Relaxed structures from a DFT study of ZnEt2 adsorbed on Ir(111), with a quarter layer of O in fcc hollows (2×2)

They can include metastable forms and reference structures, such as a clean host or a free molecule. Learned potentials proposed many of the starting structures, and made any amorphous part.

A slab (C4H10Ir64O4Zn), relaxed in r2SCAN+rVV10 with the first 32 atoms held:
83
Lattice="10.8437 0 0 -5.4218 9.3909 0 0 0 32" pbc="T T F"
Ir 0 1.565 5
Ir 2.711 1.565 5
Ir 5.422 1.565 5
Ir 8.133 1.565 5
Ir -1.355 3.913 5
Ir 1.355 3.913 5
Ir 4.066 3.913 5
Ir 6.777 3.913 5
Ir -2.711 6.261 5
Ir 0 6.261 5
Ir 2.711 6.261 5
Ir 5.422 6.261 5
Ir -4.066 8.608 5
Ir -1.355 8.608 5
Ir 1.355 8.608 5
Ir 4.066 8.608 5
Ir 1.355 0.783 7.213
Ir 4.066 0.783 7.213
Ir 6.777 0.783 7.213
Ir 9.488 0.783 7.213
Ir 0 3.13 7.213
Ir 2.711 3.13 7.213
Ir 5.422 3.13 7.213
Ir 8.133 3.13 7.213
Ir -1.355 5.478 7.213
Ir 1.355 5.478 7.213
Ir 4.066 5.478 7.213
Ir 6.777 5.478 7.213
Ir -2.711 7.826 7.213
Ir 0 7.826 7.213
Ir 2.711 7.826 7.213
Ir 5.422 7.826 7.213
Ir -1.349 2.348 9.388
Ir 1.358 2.34 9.399
Ir 4.067 2.346 9.382
Ir 6.781 2.345 9.396
Ir -2.704 4.697 9.38
Ir -0.003 4.693 9.382
Ir 2.719 4.689 9.375
Ir 5.421 4.693 9.379
Ir -1.359 7.049 9.424
Ir 1.356 7.047 9.378
Ir 4.074 7.042 9.395
Ir -4.064 7.055 9.399
Ir -5.407 9.382 9.401
Ir -2.72 9.381 9.406
Ir 0 9.386 9.382
Ir 2.71 9.384 9.386
Ir 0.059 1.606 11.627
Ir 2.659 1.598 11.621
Ir 5.48 1.601 11.625
Ir 8.065 1.603 11.63
Ir -1.358 3.902 11.565
Ir 1.357 3.856 11.627
Ir 4.067 3.91 11.556
Ir 6.776 3.852 11.63
Ir -2.686 6.265 11.62
Ir -0.018 6.263 11.626
Ir 2.755 6.283 11.625
Ir 5.362 6.282 11.617
Ir 4.043 8.534 11.613
Ir 1.354 8.611 11.562
Ir -4.088 8.61 11.72
Ir -1.36 8.559 11.661
O 9.478 0.786 12.825
O 4.086 0.837 12.852
O 1.395 5.45 12.874
O 6.738 5.453 12.865
Zn -1.295 7.063 13.761
C -4.323 8.516 13.838
H 5.447 8.395 14.003
H -3.856 7.571 14.133
H 1.144 1.222 14.413
H 2.698 0.404 14.594
C 1.619 0.273 14.675
H -0.597 4.354 14.792
H -2.357 4.473 14.846
C -1.438 4.758 15.366
C -1.329 6.273 15.537
H 1.385 0.072 15.728
H -0.412 6.556 16.058
H -2.174 6.681 16.096
H -1.442 4.245 16.334

A slab (C4H10Ir64O4Zn), relaxed in r2SCAN+rVV10 with the first 32 atoms held:
83
Lattice="10.8437 0 0 -5.4218 9.3909 0 0 0 32" pbc="T T F"
Ir 0 1.565 5
Ir 2.711 1.565 5
Ir 5.422 1.565 5
Ir 8.133 1.565 5
Ir -1.355 3.913 5
Ir 1.355 3.913 5
Ir 4.066 3.913 5
Ir 6.777 3.913 5
Ir -2.711 6.261 5
Ir 0 6.261 5
Ir 2.711 6.261 5
Ir 5.422 6.261 5
Ir -4.066 8.608 5
Ir -1.355 8.608 5
Ir 1.355 8.608 5
Ir 4.066 8.608 5
Ir 1.355 0.783 7.213
Ir 4.066 0.783 7.213
Ir 6.777 0.783 7.213
Ir 9.488 0.783 7.213
Ir 0 3.13 7.213
Ir 2.711 3.13 7.213
Ir 5.422 3.13 7.213
Ir 8.133 3.13 7.213
Ir -1.355 5.478 7.213
Ir 1.355 5.478 7.213
Ir 4.066 5.478 7.213
Ir 6.777 5.478 7.213
Ir -2.711 7.826 7.213
Ir 0 7.826 7.213
Ir 2.711 7.826 7.213
Ir 5.422 7.826 7.213
Ir 1.363 2.349 9.396
Ir 6.774 2.349 9.399
Ir -1.353 2.351 9.38
Ir 4.069 2.361 9.405
Ir -2.708 4.69 9.377
Ir 0.004 4.691 9.381
Ir 2.724 4.689 9.4
Ir 5.409 4.686 9.399
Ir -1.35 7.041 9.396
Ir 1.363 7.042 9.386
Ir 4.068 7.034 9.424
Ir 6.777 7.042 9.384
Ir -5.415 9.383 9.379
Ir -2.712 9.386 9.383
Ir 0.009 9.388 9.384
Ir 2.709 9.386 9.379
Ir 0.047 1.592 11.626
Ir 2.642 1.587 11.611
Ir 5.483 1.593 11.623
Ir 8.084 1.598 11.631
Ir 1.346 3.849 11.621
Ir -1.355 3.913 11.553
Ir 6.781 3.858 11.619
Ir -2.65 6.293 11.626
Ir -0.055 6.291 11.632
Ir 5.397 6.273 11.625
Ir -1.353 8.535 11.631
Ir -4.059 8.607 11.568
Ir 1.35 8.613 11.563
Ir 4.068 8.589 11.623
Ir 4.065 3.891 11.723
Ir 2.751 6.292 11.654
O 4.062 0.774 12.831
O 9.49 0.83 12.871
O 1.315 5.453 12.859
O 6.829 5.476 12.859
C 3.878 3.762 13.84
Zn 4.065 7.091 13.759
H 3.147 2.968 14.015
H 3.393 4.695 14.151
H 5.599 2.557 14.397
H 5.868 4.297 14.557
C 5.125 3.506 14.659
H -4.014 7.526 14.819
H -4.836 9.088 14.835
C 6.112 8.14 15.373
C 4.769 7.431 15.538
H 4.843 3.447 15.718
H 4.875 6.478 16.062
H 4.053 8.043 16.09
H -4.277 8.37 16.343

A slab (C4H10Ir64O4Zn), relaxed in r2SCAN+rVV10 with the first 32 atoms held:
83
Lattice="10.8437 0 0 -5.4218 9.3909 0 0 0 32" pbc="T T F"
Ir 0 1.565 5
Ir 2.711 1.565 5
Ir 5.422 1.565 5
Ir 8.133 1.565 5
Ir -1.355 3.913 5
Ir 1.355 3.913 5
Ir 4.066 3.913 5
Ir 6.777 3.913 5
Ir -2.711 6.261 5
Ir 0 6.261 5
Ir 2.711 6.261 5
Ir 5.422 6.261 5
Ir -4.066 8.608 5
Ir -1.355 8.608 5
Ir 1.355 8.608 5
Ir 4.066 8.608 5
Ir 1.355 0.783 7.213
Ir 4.066 0.783 7.213
Ir 6.777 0.783 7.213
Ir 9.488 0.783 7.213
Ir 0 3.13 7.213
Ir 2.711 3.13 7.213
Ir 5.422 3.13 7.213
Ir 8.133 3.13 7.213
Ir -1.355 5.478 7.213
Ir 1.355 5.478 7.213
Ir 4.066 5.478 7.213
Ir 6.777 5.478 7.213
Ir -2.711 7.826 7.213
Ir 0 7.826 7.213
Ir 2.711 7.826 7.213
Ir 5.422 7.826 7.213
Ir 1.363 2.348 9.396
Ir 6.774 2.349 9.399
Ir -1.354 2.35 9.38
Ir 4.069 2.361 9.405
Ir -2.708 4.69 9.377
Ir 0.004 4.691 9.381
Ir 2.724 4.689 9.4
Ir 5.409 4.686 9.4
Ir -1.35 7.041 9.396
Ir 1.363 7.042 9.386
Ir 4.068 7.034 9.424
Ir 6.777 7.042 9.384
Ir -5.415 9.383 9.379
Ir -2.712 9.386 9.383
Ir 0.009 9.388 9.384
Ir 2.709 9.386 9.38
Ir 0.047 1.592 11.627
Ir 2.642 1.586 11.61
Ir 5.483 1.593 11.623
Ir 8.084 1.598 11.631
Ir 1.345 3.848 11.62
Ir -1.356 3.913 11.553
Ir 6.781 3.857 11.62
Ir -2.65 6.293 11.626
Ir -0.056 6.291 11.632
Ir 5.395 6.274 11.627
Ir -1.353 8.535 11.631
Ir -4.059 8.607 11.568
Ir 1.349 8.613 11.563
Ir 4.067 8.589 11.625
Ir 4.064 3.891 11.722
Ir 2.749 6.292 11.652
O 4.062 0.774 12.831
O 9.49 0.829 12.871
O 1.314 5.453 12.859
O 6.829 5.475 12.857
C 3.871 3.759 13.84
Zn 4.054 7.089 13.76
H 3.169 2.938 14.012
H 3.351 4.673 14.147
H 5.637 2.62 14.4
H 5.834 4.369 14.573
C 5.123 3.548 14.664
H -4.04 7.314 14.942
H -4.735 8.934 14.893
C 6.113 7.992 15.451
C 4.711 7.394 15.562
H 4.837 3.471 15.721
H 4.715 6.446 16.104
H 4.021 8.071 16.073
H -4.308 8.206 16.439

A slab (C4H10Ir64O4Zn), relaxed in r2SCAN+rVV10 with the first 32 atoms held:
83
Lattice="10.8437 0 0 -5.4218 9.3909 0 0 0 32" pbc="T T F"
Ir 0 1.565 5
Ir 2.711 1.565 5
Ir 5.422 1.565 5
Ir 8.133 1.565 5
Ir -1.355 3.913 5
Ir 1.355 3.913 5
Ir 4.066 3.913 5
Ir 6.777 3.913 5
Ir -2.711 6.261 5
Ir 0 6.261 5
Ir 2.711 6.261 5
Ir 5.422 6.261 5
Ir -4.066 8.608 5
Ir -1.355 8.608 5
Ir 1.355 8.608 5
Ir 4.066 8.608 5
Ir 1.355 0.783 7.213
Ir 4.066 0.783 7.213
Ir 6.777 0.783 7.213
Ir 9.488 0.783 7.213
Ir 0 3.13 7.213
Ir 2.711 3.13 7.213
Ir 5.422 3.13 7.213
Ir 8.133 3.13 7.213
Ir -1.355 5.478 7.213
Ir 1.355 5.478 7.213
Ir 4.066 5.478 7.213
Ir 6.777 5.478 7.213
Ir -2.711 7.826 7.213
Ir 0 7.826 7.213
Ir 2.711 7.826 7.213
Ir 5.422 7.826 7.213
Ir -1.356 2.349 9.384
Ir 1.359 2.345 9.396
Ir 4.075 2.344 9.387
Ir 6.778 2.338 9.424
Ir -2.703 4.689 9.378
Ir 0.001 4.693 9.386
Ir 2.721 4.691 9.381
Ir 5.421 4.69 9.379
Ir -4.062 7.046 9.38
Ir -1.346 7.043 9.398
Ir 4.066 7.045 9.396
Ir 1.359 7.057 9.405
Ir -5.417 9.386 9.376
Ir -2.705 9.386 9.383
Ir 0.015 9.384 9.4
Ir 2.7 9.382 9.399
Ir 0.053 1.595 11.63
Ir 2.645 1.601 11.63
Ir 8.116 1.585 11.622
Ir 1.358 3.841 11.631
Ir -1.344 3.917 11.569
Ir 4.066 3.912 11.562
Ir 6.785 3.895 11.621
Ir -2.661 6.29 11.627
Ir -0.062 6.292 11.623
Ir 2.78 6.277 11.61
Ir 5.376 6.292 11.631
Ir -1.358 8.546 11.623
Ir -4.063 8.609 11.552
Ir 4.076 8.551 11.617
Ir 5.472 1.59 11.663
Ir 1.365 8.586 11.72
O 4.011 0.774 12.847
O 1.355 5.47 12.831
O 9.527 0.763 12.867
O 6.781 5.525 12.87
Zn 6.728 2.396 13.764
C 1.554 8.447 13.84
H 2.207 7.588 14.009
H 2.127 9.333 14.133
H -0.273 7.416 14.413
H -0.363 9.17 14.595
C 0.301 8.309 14.676
H -1.338 2.76 14.845
H -2.098 4.35 14.759
C 8.806 3.431 15.351
C 7.432 2.785 15.533
H 0.592 8.21 15.729
H 6.735 3.456 16.041
H 7.492 1.86 16.11
H -1.59 3.698 16.315

A slab (C4H10Ir64O4Zn), relaxed in r2SCAN+rVV10 with the first 32 atoms held:
83
Lattice="10.8437 0 0 -5.4218 9.3909 0 0 0 32" pbc="T T F"
Ir 0 1.565 5
Ir 2.711 1.565 5
Ir 5.422 1.565 5
Ir 8.133 1.565 5
Ir -1.355 3.913 5
Ir 1.355 3.913 5
Ir 4.066 3.913 5
Ir 6.777 3.913 5
Ir -2.711 6.261 5
Ir 0 6.261 5
Ir 2.711 6.261 5
Ir 5.422 6.261 5
Ir -4.066 8.608 5
Ir -1.355 8.608 5
Ir 1.355 8.608 5
Ir 4.066 8.608 5
Ir 1.355 0.783 7.213
Ir 4.066 0.783 7.213
Ir 6.777 0.783 7.213
Ir 9.488 0.783 7.213
Ir 0 3.13 7.213
Ir 2.711 3.13 7.213
Ir 5.422 3.13 7.213
Ir 8.133 3.13 7.213
Ir -1.355 5.478 7.213
Ir 1.355 5.478 7.213
Ir 4.066 5.478 7.213
Ir 6.777 5.478 7.213
Ir -2.711 7.826 7.213
Ir 0 7.826 7.213
Ir 2.711 7.826 7.213
Ir 5.422 7.826 7.213
Ir 2.71 0 9.384
Ir 6.776 2.348 9.397
Ir -1.35 2.351 9.379
Ir 1.365 2.352 9.424
Ir 4.069 2.361 9.399
Ir -2.702 4.689 9.381
Ir 0.008 4.69 9.387
Ir 2.724 4.686 9.4
Ir 5.412 4.686 9.405
Ir -4.064 7.044 9.386
Ir -1.351 7.041 9.396
Ir 1.363 7.04 9.383
Ir 4.071 7.035 9.398
Ir -5.412 9.388 9.379
Ir 0.007 9.389 9.375
Ir 2.71 9.386 9.38
Ir 0.02 1.567 11.621
Ir 2.685 1.57 11.621
Ir 5.476 1.585 11.617
Ir 8.083 1.589 11.631
Ir 6.798 3.845 11.61
Ir -1.354 3.914 11.562
Ir -2.647 6.295 11.631
Ir -0.063 6.3 11.63
Ir 2.764 6.294 11.622
Ir 5.363 6.299 11.622
Ir -1.354 8.547 11.63
Ir -4.064 8.596 11.569
Ir 1.357 8.605 11.552
Ir 4.066 8.55 11.627
Ir 1.359 3.857 11.663
Ir 4.09 3.916 11.72
O 1.336 5.53 12.848
O 6.784 5.482 12.831
O 4.103 0.759 12.867
O 9.45 0.755 12.871
Zn 1.285 2.366 13.763
C 4.302 3.823 13.839
H 5.368 3.654 14.01
H 3.791 2.901 14.137
H 4.348 5.922 14.408
H 2.757 5.174 14.584
C 3.829 4.996 14.67
H -4.775 9.017 14.736
H -3.022 9.186 14.84
C 1.46 0.046 15.339
C 1.302 1.554 15.528
H 4.05 4.788 15.725
H 0.364 1.803 16.029
H 2.121 1.977 16.115
H -3.971 8.909 16.299

A slab (C4H10Ir64O4Zn), relaxed in r2SCAN+rVV10 with the first 32 atoms held:
83
Lattice="10.8437 0 0 -5.4218 9.3909 0 0 0 32" pbc="T T F"
Ir 0 1.565 5
Ir 2.711 1.565 5
Ir 5.422 1.565 5
Ir 8.133 1.565 5
Ir -1.355 3.913 5
Ir 1.355 3.913 5
Ir 4.066 3.913 5
Ir 6.777 3.913 5
Ir -2.711 6.261 5
Ir 0 6.261 5
Ir 2.711 6.261 5
Ir 5.422 6.261 5
Ir -4.066 8.608 5
Ir -1.355 8.608 5
Ir 1.355 8.608 5
Ir 4.066 8.608 5
Ir 1.355 0.783 7.213
Ir 4.066 0.783 7.213
Ir 6.777 0.783 7.213
Ir 9.488 0.783 7.213
Ir 0 3.13 7.213
Ir 2.711 3.13 7.213
Ir 5.422 3.13 7.213
Ir 8.133 3.13 7.213
Ir -1.355 5.478 7.213
Ir 1.355 5.478 7.213
Ir 4.066 5.478 7.213
Ir 6.777 5.478 7.213
Ir -2.711 7.826 7.213
Ir 0 7.826 7.213
Ir 2.711 7.826 7.213
Ir 5.422 7.826 7.213
Ir 0.005 0.003 9.382
Ir 8.135 0.001 9.382
Ir 1.349 2.348 9.425
Ir 6.786 2.349 9.399
Ir -1.351 2.361 9.406
Ir 4.067 2.352 9.382
Ir -2.696 4.687 9.401
Ir -0.009 4.687 9.399
Ir 2.714 4.689 9.381
Ir 5.426 4.69 9.387
Ir -4.06 7.047 9.386
Ir -1.35 7.037 9.395
Ir 1.358 7.045 9.379
Ir 4.071 7.041 9.395
Ir -2.714 9.389 9.378
Ir 0.009 9.387 9.375
Ir 2.701 1.579 11.625
Ir 5.472 1.592 11.626
Ir 8.079 1.594 11.621
Ir 6.772 3.841 11.627
Ir 1.365 3.889 11.62
Ir 4.075 3.92 11.565
Ir -2.658 6.317 11.613
Ir -0.047 6.302 11.617
Ir 2.764 6.292 11.63
Ir 5.356 6.3 11.63
Ir 4.066 8.54 11.624
Ir -4.069 8.608 11.562
Ir -1.352 8.559 11.625
Ir 1.359 8.609 11.556
Ir 0.042 1.593 11.662
Ir -1.367 3.93 11.721
O 6.769 5.485 12.825
O 9.451 0.737 12.852
O 4.11 0.762 12.874
O 1.358 5.524 12.865
Zn 1.372 2.286 13.761
C -1.4 4.182 13.838
H -1.843 5.167 14.005
H -0.347 4.263 14.13
H 7.665 3.072 14.418
H 9.163 2.155 14.599
C 8.724 3.15 14.678
H 4.12 2.892 14.766
H 3.221 4.411 14.781
C 3.383 3.476 15.327
C 2.081 2.7 15.523
H 8.779 3.456 15.73
H 2.246 1.763 16.06
H 1.342 3.282 16.08
H 3.842 3.739 16.286

A slab (C4H10Ir64O4Zn), relaxed in r2SCAN+rVV10 with the first 32 atoms held:
83
Lattice="10.8437 0 0 -5.4218 9.3909 0 0 0 32" pbc="T T F"
Ir 0 1.565 5
Ir 2.711 1.565 5
Ir 5.422 1.565 5
Ir 8.133 1.565 5
Ir -1.355 3.913 5
Ir 1.355 3.913 5
Ir 4.066 3.913 5
Ir 6.777 3.913 5
Ir -2.711 6.261 5
Ir 0 6.261 5
Ir 2.711 6.261 5
Ir 5.422 6.261 5
Ir -4.066 8.608 5
Ir -1.355 8.608 5
Ir 1.355 8.608 5
Ir 4.066 8.608 5
Ir 1.355 0.783 7.213
Ir 4.066 0.783 7.213
Ir 6.777 0.783 7.213
Ir 9.488 0.783 7.213
Ir 0 3.13 7.213
Ir 2.711 3.13 7.213
Ir 5.422 3.13 7.213
Ir 8.133 3.13 7.213
Ir -1.355 5.478 7.213
Ir 1.355 5.478 7.213
Ir 4.066 5.478 7.213
Ir 6.777 5.478 7.213
Ir -2.711 7.826 7.213
Ir 0 7.826 7.213
Ir 2.711 7.826 7.213
Ir 5.422 7.826 7.213
Ir 0.005 0.004 9.385
Ir 8.134 0 9.381
Ir 6.787 2.348 9.395
Ir -1.351 2.361 9.405
Ir 1.351 2.35 9.426
Ir 4.068 2.352 9.377
Ir -2.698 4.688 9.397
Ir -0.009 4.685 9.405
Ir 2.71 4.689 9.385
Ir 5.421 4.691 9.385
Ir -4.062 7.046 9.385
Ir -1.35 7.035 9.395
Ir 1.357 7.042 9.381
Ir 4.068 7.043 9.398
Ir -2.714 9.388 9.377
Ir 0.01 9.385 9.373
Ir 2.707 1.567 11.604
Ir 5.475 1.591 11.624
Ir 8.079 1.593 11.622
Ir 6.757 3.841 11.613
Ir 4.068 3.919 11.562
Ir -2.659 6.315 11.613
Ir -0.051 6.293 11.622
Ir 2.757 6.293 11.631
Ir 5.345 6.305 11.628
Ir -1.351 8.55 11.624
Ir -4.071 8.604 11.562
Ir 1.356 8.608 11.556
Ir 4.061 8.552 11.631
Ir 0.04 1.587 11.656
Ir -1.374 3.924 11.725
Ir 1.356 3.867 11.656
O 6.758 5.489 12.813
O 4.121 0.751 12.864
O 9.45 0.761 12.87
O 1.354 5.522 12.869
Zn 1.568 2.219 13.794
C -1.685 4.104 13.824
H 8.182 3.655 14.015
H -1.783 5.176 14.014
H -0.59 2.429 14.657
H 0.314 3.993 14.657
C -0.668 3.517 14.768
H 2.524 0.669 15.456
C 2.372 1.751 15.514
H 3.368 2.205 15.483
H -0.978 3.696 15.805
H 0.629 1.685 16.821
C 1.618 2.144 16.775
H 1.481 3.224 16.851
H 2.161 1.826 17.672

A slab (C4H10Ir64O4Zn), relaxed in r2SCAN+rVV10 with the first 32 atoms held:
83
Lattice="10.8437 0 0 -5.4218 9.3909 0 0 0 32" pbc="T T F"
Ir 0 1.565 5
Ir 2.711 1.565 5
Ir 5.422 1.565 5
Ir 8.133 1.565 5
Ir -1.355 3.913 5
Ir 1.355 3.913 5
Ir 4.066 3.913 5
Ir 6.777 3.913 5
Ir -2.711 6.261 5
Ir 0 6.261 5
Ir 2.711 6.261 5
Ir 5.422 6.261 5
Ir -4.066 8.608 5
Ir -1.355 8.608 5
Ir 1.355 8.608 5
Ir 4.066 8.608 5
Ir 1.355 0.783 7.213
Ir 4.066 0.783 7.213
Ir 6.777 0.783 7.213
Ir 9.488 0.783 7.213
Ir 0 3.13 7.213
Ir 2.711 3.13 7.213
Ir 5.422 3.13 7.213
Ir 8.133 3.13 7.213
Ir -1.355 5.478 7.213
Ir 1.355 5.478 7.213
Ir 4.066 5.478 7.213
Ir 6.777 5.478 7.213
Ir -2.711 7.826 7.213
Ir 0 7.826 7.213
Ir 2.711 7.826 7.213
Ir 5.422 7.826 7.213
Ir 0.006 0 9.381
Ir 1.35 2.349 9.424
Ir 6.786 2.347 9.396
Ir -1.352 2.359 9.405
Ir 4.065 2.351 9.383
Ir -2.696 4.687 9.4
Ir -0.011 4.685 9.4
Ir 2.711 4.689 9.38
Ir 5.423 4.689 9.385
Ir -4.059 7.045 9.388
Ir -1.352 7.036 9.398
Ir 1.356 7.043 9.382
Ir 4.071 7.042 9.396
Ir -2.714 9.387 9.378
Ir 0.008 9.386 9.375
Ir 2.712 9.389 9.38
Ir 2.697 1.574 11.628
Ir 5.468 1.59 11.626
Ir 8.074 1.589 11.619
Ir 6.757 3.84 11.615
Ir 1.352 3.884 11.627
Ir 4.067 3.919 11.564
Ir -2.652 6.304 11.625
Ir -0.05 6.295 11.619
Ir 2.771 6.297 11.627
Ir 5.356 6.301 11.631
Ir -4.067 8.601 11.563
Ir -1.353 8.554 11.626
Ir 1.357 8.606 11.556
Ir 4.065 8.55 11.629
Ir 0.041 1.581 11.652
Ir -1.374 3.92 11.723
O 6.767 5.482 12.825
O 4.109 0.759 12.874
O 9.445 0.76 12.864
O 1.377 5.527 12.855
Zn 1.39 2.314 13.758
C -1.597 3.835 13.84
H 8.186 3.634 14.012
H -1.06 2.931 14.149
H -1.715 5.933 14.399
H -0.096 5.243 14.565
C -1.16 5.029 14.661
H 4.064 3.06 14.842
H 3.083 4.526 14.869
C 3.283 3.589 15.398
C 2.02 2.74 15.546
H -1.364 4.819 15.719
H 2.219 1.807 16.077
H 1.233 3.274 16.083
H 3.705 3.852 16.374

A slab (C4H10Ir64O4Zn), relaxed in r2SCAN+rVV10 with the first 32 atoms held:
83
Lattice="10.8437 0 0 -5.4218 9.3909 0 0 0 32" pbc="T T F"
Ir 0 1.565 5
Ir 2.711 1.565 5
Ir 5.422 1.565 5
Ir 8.133 1.565 5
Ir -1.355 3.913 5
Ir 1.355 3.913 5
Ir 4.066 3.913 5
Ir 6.777 3.913 5
Ir -2.711 6.261 5
Ir 0 6.261 5
Ir 2.711 6.261 5
Ir 5.422 6.261 5
Ir -4.066 8.608 5
Ir -1.355 8.608 5
Ir 1.355 8.608 5
Ir 4.066 8.608 5
Ir 1.355 0.783 7.213
Ir 4.066 0.783 7.213
Ir 6.777 0.783 7.213
Ir 9.488 0.783 7.213
Ir 0 3.13 7.213
Ir 2.711 3.13 7.213
Ir 5.422 3.13 7.213
Ir 8.133 3.13 7.213
Ir -1.355 5.478 7.213
Ir 1.355 5.478 7.213
Ir 4.066 5.478 7.213
Ir 6.777 5.478 7.213
Ir -2.711 7.826 7.213
Ir 0 7.826 7.213
Ir 2.711 7.826 7.213
Ir 5.422 7.826 7.213
Ir 2.71 0 9.384
Ir 6.775 2.348 9.397
Ir -1.351 2.351 9.379
Ir 1.365 2.352 9.424
Ir 4.069 2.361 9.399
Ir -2.702 4.689 9.381
Ir 0.008 4.689 9.387
Ir 2.724 4.686 9.401
Ir 5.412 4.686 9.405
Ir -4.064 7.043 9.386
Ir -1.351 7.041 9.396
Ir 1.363 7.04 9.383
Ir 4.071 7.035 9.398
Ir -5.412 9.388 9.379
Ir 0.007 9.389 9.375
Ir 2.71 9.386 9.38
Ir 0.019 1.567 11.621
Ir 2.685 1.57 11.621
Ir 5.476 1.585 11.617
Ir 8.083 1.589 11.631
Ir 6.798 3.845 11.61
Ir -1.355 3.914 11.562
Ir -2.647 6.294 11.631
Ir -0.064 6.3 11.63
Ir 2.764 6.294 11.623
Ir 5.363 6.299 11.623
Ir -1.355 8.547 11.63
Ir -4.064 8.596 11.569
Ir 1.357 8.605 11.552
Ir 4.066 8.55 11.627
Ir 1.358 3.857 11.664
Ir 4.09 3.916 11.72
O 1.335 5.53 12.847
O 6.784 5.482 12.831
O 4.103 0.758 12.867
O 9.45 0.756 12.87
Zn 1.29 2.363 13.763
C 4.305 3.821 13.839
H 5.376 3.686 14.009
H 3.824 2.881 14.133
H 4.282 5.918 14.415
H 2.718 5.117 14.595
C 3.796 4.974 14.676
H -4.877 9.039 14.748
H -3.115 9.132 14.806
C 1.391 0.03 15.329
C 1.302 1.544 15.526
H 4.027 4.771 15.729
H 0.387 1.831 16.048
H 2.151 1.929 16.096
H -4.036 8.891 16.288

A slab (C4H10Ir64O4Zn), relaxed in r2SCAN+rVV10 with the first 32 atoms held:
83
Lattice="10.8437 0 0 -5.4218 9.3909 0 0 0 32" pbc="T T F"
Ir 0 1.565 5
Ir 2.711 1.565 5
Ir 5.422 1.565 5
Ir 8.133 1.565 5
Ir -1.355 3.913 5
Ir 1.355 3.913 5
Ir 4.066 3.913 5
Ir 6.777 3.913 5
Ir -2.711 6.261 5
Ir 0 6.261 5
Ir 2.711 6.261 5
Ir 5.422 6.261 5
Ir -4.066 8.608 5
Ir -1.355 8.608 5
Ir 1.355 8.608 5
Ir 4.066 8.608 5
Ir 1.355 0.783 7.213
Ir 4.066 0.783 7.213
Ir 6.777 0.783 7.213
Ir 9.488 0.783 7.213
Ir 0 3.13 7.213
Ir 2.711 3.13 7.213
Ir 5.422 3.13 7.213
Ir 8.133 3.13 7.213
Ir -1.355 5.478 7.213
Ir 1.355 5.478 7.213
Ir 4.066 5.478 7.213
Ir 6.777 5.478 7.213
Ir -2.711 7.826 7.213
Ir 0 7.826 7.213
Ir 2.711 7.826 7.213
Ir 5.422 7.826 7.213
Ir -1.353 2.348 9.386
Ir 1.359 2.346 9.396
Ir 4.074 2.345 9.383
Ir 6.782 2.339 9.399
Ir -2.701 4.692 9.378
Ir -0.001 4.695 9.384
Ir 2.718 4.694 9.375
Ir 5.421 4.69 9.38
Ir -4.061 7.046 9.379
Ir -1.346 7.047 9.424
Ir 4.064 7.043 9.396
Ir 1.358 7.057 9.399
Ir -5.413 9.385 9.381
Ir -2.703 9.385 9.387
Ir 0.013 9.381 9.401
Ir 2.701 9.382 9.405
Ir 0.063 1.599 11.631
Ir 2.646 1.604 11.63
Ir 5.475 1.599 11.623
Ir 8.074 1.603 11.624
Ir -1.353 3.901 11.569
Ir 1.356 3.852 11.63
Ir 4.068 3.909 11.552
Ir 6.777 3.855 11.627
Ir -2.691 6.263 11.622
Ir -0.026 6.265 11.621
Ir 2.766 6.28 11.617
Ir 5.372 6.284 11.631
Ir 4.087 8.54 11.61
Ir -4.065 8.609 11.562
Ir -1.353 8.552 11.663
Ir 1.379 8.611 11.72
O 4.045 0.835 12.846
O 9.495 0.787 12.831
O 1.392 5.453 12.867
O 6.739 5.451 12.87
Zn -1.415 7.058 13.763
C 1.597 8.514 13.84
H 2.673 8.419 14.008
H 1.152 7.556 14.128
H 6.912 1.216 14.421
H 5.385 0.352 14.608
C 6.468 0.252 14.682
H -2.185 4.36 14.78
H -0.422 4.432 14.821
C -1.33 4.738 15.35
C -1.397 6.254 15.532
H 6.715 0.056 15.733
H -2.303 6.558 16.061
H -0.537 6.634 16.09
H -1.332 4.218 16.314
